Relaxed structures: MgCd2Hg2Se5

Films of MgCd2Hg2Se5 with (100) faces were cut to different thicknesses. Each has the bulk's composition, and bare surfaces. Indices refer to the conventional cell of the ordered crystal (I-4m2). The in-plane lattice was held at the bulk's, and all atoms relaxed.

MgCd2Hg2Se5 (I-4m2), relaxed in WC (SIESTA):
{"group": "I-4m2", "cell": {"a": 4.344, "c": 30.496}, "sites": [["Cd", "4e", 0, 0, 0.4031], ["Hg", "4e", 0, 0, 0.1984], ["Mg", "2a", 0, 0, 0], ["Se", "2c", 0, 0.5, 0.25], ["Se", "4f", 0, 0.5, 0.0467], ["Se", "4f", 0, 0.5, 0.647]]}

The (100) surface of MgCd2Hg2Se5 (I-4m2), 4.3 Å film, relaxed in r2SCAN (VASP):
20
Lattice="4.3356 0 0 0 30.478 0 0 0 15.1567" pbc="T T F"
Se 0 7.885 6.157
Se 0 26.074 6.179
Se 0 20.116 6.252
Se 0 1.704 6.447
Se 0 13.936 6.419
Cd 2.168 27.161 7.14
Hg 2.168 8.97 7.178
Mg 2.168 14.93 7.239
Hg 2.168 21.185 7.276
Cd 2.168 2.81 7.353
Cd 0 18.049 7.804
Hg 0 5.946 7.881
Mg 0 30.169 7.918
Cd 0 11.922 8.017
Hg 0 24.209 7.979
Se 2.168 16.943 8.709
Se 2.168 29.175 8.738
Se 2.168 4.877 8.904
Se 2.168 10.835 8.978
Se 2.168 23.124 9

The (100) surface of MgCd2Hg2Se5 (I-4m2), 4.3 Å film, relaxed in PBEsol (VASP):
20
Lattice="4.3135 0 0 0 30.2197 0 0 0 15.1567" pbc="T T F"
Se 0 13.882 6.226
Se 0 26.049 6.217
Se 0 1.55 6.303
Se 0 7.861 6.298
Se 0 19.788 6.364
Cd 2.157 2.651 7.211
Mg 2.157 14.802 7.176
Cd 2.157 27.076 7.237
Hg 2.157 8.966 7.274
Hg 2.157 20.918 7.297
Hg 0 5.808 7.86
Cd 0 11.966 7.92
Cd 0 17.761 7.946
Hg 0 24.076 7.882
Mg 0 29.912 7.981
Se 2.157 4.678 8.793
Se 2.157 10.939 8.939
Se 2.157 16.66 8.854
Se 2.157 22.971 8.859
Se 2.157 28.992 8.931

The (100) surface of MgCd2Hg2Se5 (I-4m2), 4.3 Å film, relaxed in WC (SIESTA):
20
Lattice="4.3441 0 0 0 30.4966 0 0 0 15.1567" pbc="T T F"
Se 0 7.836 6.173
Se 0 20.084 6.164
Se 0 26.134 6.207
Se 0 13.987 6.338
Se 0 1.752 6.36
Hg 2.172 8.949 7.199
Hg 2.172 21.139 7.235
Cd 2.172 27.198 7.236
Mg 2.172 14.968 7.287
Cd 2.172 2.812 7.367
Cd 0 18.06 7.79
Hg 0 5.891 7.922
Cd 0 11.95 7.921
Mg 0 30.216 7.87
Hg 0 24.197 7.957
Se 2.172 17 8.797
Se 2.172 29.236 8.819
Se 2.172 4.835 8.993
Se 2.172 10.886 8.95
Se 2.172 23.084 8.984

The (100) surface of MgCd2Hg2Se5 (I-4m2), 6.5 Å film, relaxed in r2SCAN (VASP):
30
Lattice="4.3356 0 0 0 30.478 0 0 0 17.3135" pbc="T T F"
Se 0 7.671 6.29
Se 0 13.878 6.339
Se 0 19.726 6.331
Se 0 25.94 6.271
Se 0 1.434 6.427
Mg 2.168 15.034 6.847
Hg 2.168 8.967 6.928
Cd 2.168 27.219 6.886
Cd 2.168 2.742 6.965
Hg 2.168 21.022 6.966
Mg 0 0.14 8.657
Se 2.168 4.755 8.657
Hg 0 6.431 8.657
Se 2.168 10.965 8.657
Cd 0 12.571 8.657
Se 2.168 16.819 8.657
Cd 0 18.415 8.657
Se 2.168 23.052 8.657
Hg 0 24.737 8.657
Se 2.168 29.161 8.657
Cd 2.168 2.742 10.348
Hg 2.168 21.022 10.348
Hg 2.168 8.967 10.386
Cd 2.168 27.219 10.427
Mg 2.168 15.034 10.466
Se 0 1.434 10.886
Se 0 7.671 11.023
Se 0 13.878 10.975
Se 0 19.726 10.983
Se 0 25.94 11.043

The (100) surface of MgCd2Hg2Se5 (I-4m2), 6.5 Å film, relaxed in PBEsol (VASP):
30
Lattice="4.3135 0 0 0 30.2197 0 0 0 17.3135" pbc="T T F"
Se 0 7.609 6.305
Se 0 13.72 6.33
Se 0 19.561 6.338
Se 0 25.706 6.284
Se 0 1.438 6.412
Hg 2.157 8.894 6.95
Mg 2.157 14.892 6.87
Cd 2.157 26.971 6.918
Cd 2.157 2.723 6.993
Hg 2.157 20.841 6.984
Mg 0 0.167 8.657
Se 2.157 4.734 8.657
Hg 0 6.381 8.657
Se 2.157 10.886 8.657
Cd 0 12.474 8.657
Se 2.157 16.704 8.657
Cd 0 18.278 8.657
Se 2.157 22.862 8.657
Hg 0 24.518 8.657
Se 2.157 28.916 8.657
Cd 2.157 2.723 10.32
Hg 2.157 20.841 10.329
Hg 2.157 8.894 10.364
Mg 2.157 14.892 10.444
Cd 2.157 26.971 10.395
Se 0 1.438 10.901
Se 0 7.609 11.008
Se 0 13.72 10.984
Se 0 19.561 10.976
Se 0 25.706 11.029

The (100) surface of MgCd2Hg2Se5 (I-4m2), 6.5 Å film, relaxed in WC (SIESTA):
30
Lattice="4.3441 0 0 0 30.4966 0 0 0 17.3135" pbc="T T F"
Se 0 25.928 6.242
Se 0 7.669 6.28
Se 0 13.837 6.296
Se 0 19.727 6.309
Se 0 1.419 6.378
Mg 2.172 15.051 6.852
Cd 2.172 27.217 6.9
Cd 2.172 2.735 6.975
Hg 2.172 8.978 6.96
Hg 2.172 21.029 6.995
Mg 0 0.17 8.657
Se 2.172 4.765 8.657
Hg 0 6.429 8.657
Se 2.172 11.012 8.657
Cd 0 12.622 8.657
Se 2.172 16.88 8.657
Cd 0 18.469 8.657
Se 2.172 23.096 8.657
Hg 0 24.782 8.657
Se 2.172 29.171 8.657
Cd 2.172 2.735 10.338
Hg 2.172 21.029 10.319
Hg 2.172 8.978 10.353
Cd 2.172 27.217 10.414
Mg 2.172 15.051 10.462
Se 0 1.419 10.935
Se 0 7.669 11.033
Se 0 13.837 11.018
Se 0 19.727 11.004
Se 0 25.928 11.071

The (100) surface of MgCd2Hg2Se5 (I-4m2), 8.6 Å film, relaxed in r2SCAN (VASP):
40
Lattice="4.3356 0 0 0 30.478 0 0 0 19.4702" pbc="T T F"
Se 0 7.785 6.196
Se 0 26.051 6.201
Se 0 13.926 6.297
Se 0 19.787 6.326
Se 0 1.418 6.357
Mg 2.168 14.974 7.014
Cd 2.168 2.636 7.061
Hg 2.168 8.976 7.108
Cd 2.168 27.191 7.092
Hg 2.168 20.994 7.165
Hg 0 6.153 8.21
Hg 0 24.417 8.226
Cd 0 12.364 8.4
Mg 0 0.069 8.514
Cd 0 18.327 8.503
Se 2.168 4.655 8.721
Se 2.168 16.788 8.79
Se 2.168 29.161 8.781
Se 2.168 10.885 8.851
Se 2.168 22.983 8.85
Se 0 7.744 10.62
Se 0 26.124 10.619
Se 0 1.549 10.68
Se 0 13.922 10.689
Se 0 19.894 10.749
Cd 2.168 3.088 10.967
Mg 2.168 15.308 10.956
Cd 2.168 27.603 11.07
Hg 2.168 9.178 11.244
Hg 2.168 21.392 11.26
Hg 0 5.755 12.305
Cd 0 11.952 12.378
Cd 0 17.875 12.409
Hg 0 24.215 12.362
Mg 0 30.213 12.457
Se 2.168 4.548 13.144
Se 2.168 16.657 13.113
Se 2.168 29.166 13.173
Se 2.168 10.812 13.27
Se 2.168 23.024 13.275

The (100) surface of MgCd2Hg2Se5 (I-4m2), 8.6 Å film, relaxed in PBEsol (VASP):
40
Lattice="4.3135 0 0 0 30.2197 0 0 0 19.4702" pbc="T T F"
Se 0 7.675 6.213
Se 0 25.819 6.241
Se 0 1.426 6.341
Se 0 13.763 6.291
Se 0 19.622 6.332
Cd 2.157 2.622 7.084
Hg 2.157 8.86 7.085
Mg 2.157 14.814 7.065
Cd 2.157 26.962 7.111
Hg 2.157 20.817 7.161
Hg 0 6.136 8.303
Hg 0 24.268 8.328
Cd 0 12.252 8.408
Mg 0 0.091 8.508
Cd 0 18.194 8.516
Se 2.157 4.625 8.733
Se 2.157 10.772 8.821
Se 2.157 16.672 8.799
Se 2.157 22.792 8.843
Se 2.157 28.908 8.808
Se 0 7.682 10.628
Se 0 25.881 10.649
Se 0 1.562 10.671
Se 0 13.798 10.663
Se 0 19.734 10.737
Cd 2.157 3.084 10.955
Mg 2.157 15.201 10.962
Hg 2.157 9.158 11.142
Cd 2.157 27.362 11.062
Hg 2.157 21.246 11.167
Hg 0 5.707 12.309
Cd 0 11.852 12.359
Cd 0 17.732 12.386
Hg 0 23.97 12.386
Mg 0 29.924 12.405
Se 2.157 4.512 13.138
Se 2.157 16.536 13.129
Se 2.157 10.709 13.229
Se 2.157 28.873 13.179
Se 2.157 22.785 13.257

The (100) surface of MgCd2Hg2Se5 (I-4m2), 8.6 Å film, relaxed in WC (SIESTA):
40
Lattice="4.3441 0 0 0 30.4966 0 0 0 19.4702" pbc="T T F"
Se 0 7.771 6.176
Se 0 26.034 6.173
Se 0 1.449 6.274
Se 0 13.879 6.269
Se 0 19.782 6.326
Cd 2.172 2.651 7.077
Hg 2.172 8.942 7.119
Mg 2.172 14.952 7.084
Cd 2.172 27.173 7.104
Hg 2.172 20.98 7.214
Hg 0 6.198 8.281
Hg 0 24.514 8.315
Mg 0 0.081 8.442
Cd 0 12.385 8.415
Cd 0 18.346 8.521
Se 2.172 4.677 8.736
Se 2.172 16.821 8.848
Se 2.172 29.166 8.784
Se 2.172 10.897 8.86
Se 2.172 23.019 8.869
Se 0 1.572 10.622
Se 0 7.771 10.601
Se 0 26.145 10.61
Se 0 13.918 10.686
Se 0 19.926 10.735
Cd 2.172 3.097 10.949
Mg 2.172 15.329 11.028
Cd 2.172 27.633 11.055
Hg 2.172 9.266 11.156
Hg 2.172 21.446 11.189
Hg 0 5.732 12.257
Cd 0 11.925 12.366
Cd 0 17.899 12.393
Hg 0 24.191 12.351
Mg 0 30.201 12.387
Se 2.172 4.534 13.144
Se 2.172 16.698 13.196
Se 2.172 29.128 13.201
Se 2.172 10.786 13.297
Se 2.172 23.019 13.294
